Relaxed crystal structures

YIrSi (Pnma), relaxed in r2SCAN+rVV10:
{"group": "Pnma", "cell": {"a": 6.835, "b": 4.212, "c": 7.401}, "sites": [["Y", "4c", 0.0012, 0.25, 0.1872], ["Ir", "4c", 0.1557, 0.25, 0.5666], ["Si", "4c", 0.2997, 0.25, 0.8908]]}

YIrSi (Pnma), relaxed in LDA:
{"group": "Pnma", "cell": {"a": 6.772, "b": 4.177, "c": 7.276}, "sites": [["Y", "4c", -0.0007, 0.25, 0.1853], ["Ir", "4c", 0.1557, 0.25, 0.568], ["Si", "4c", 0.2986, 0.25, 0.89]]}

YTaGeH (P4/nmm), relaxed in r2SCAN+rVV10:
{"group": "P4/nmm", "origin": 2, "cell": {"a": 3.961, "c": 8.123}, "sites": [["Y", "2c", 0.25, 0.25, 0.3591], ["Ta", "2a", 0.75, 0.25, 0], ["Ge", "2c", 0.25, 0.25, 0.7741], ["H", "2b", 0.75, 0.25, 0.5]]}

YTaGe (P4/nmm), relaxed in LDA:
{"group": "P4/nmm", "origin": 2, "cell": {"a": 3.95, "c": 7.682}, "sites": [["Y", "2c", 0.25, 0.25, 0.3519], ["Ta", "2a", 0.75, 0.25, 0], ["Ge", "2c", 0.25, 0.25, 0.7529]]}

YMgGa (P-62m), relaxed in r2SCAN+rVV10:
{"group": "P-62m", "cell": {"a": 7.245, "c": 4.412}, "sites": [["Y", "3f", 0.4262, 0, 0], ["Mg", "3g", 0.7568, 0, 0.5], ["Ga", "1a", 0, 0, 0], ["Ga", "2d", "1/3", "2/3", 0.5]]}

YIrGe (Pnma), relaxed in r2SCAN+rVV10:
{"group": "Pnma", "cell": {"a": 6.845, "b": 4.275, "c": 7.581}, "sites": [["Y", "4c", 0.0054, 0.25, 0.1914], ["Ir", "4c", 0.1595, 0.25, 0.5648], ["Ge", "4c", 0.293, 0.25, 0.8896]]}

Y (Im-3m), no spin, relaxed in r2SCAN+rVV10:
{"group": "Im-3m", "cell": {"a": 4.048}, "sites": [["Y", "2a", 0, 0, 0]]}
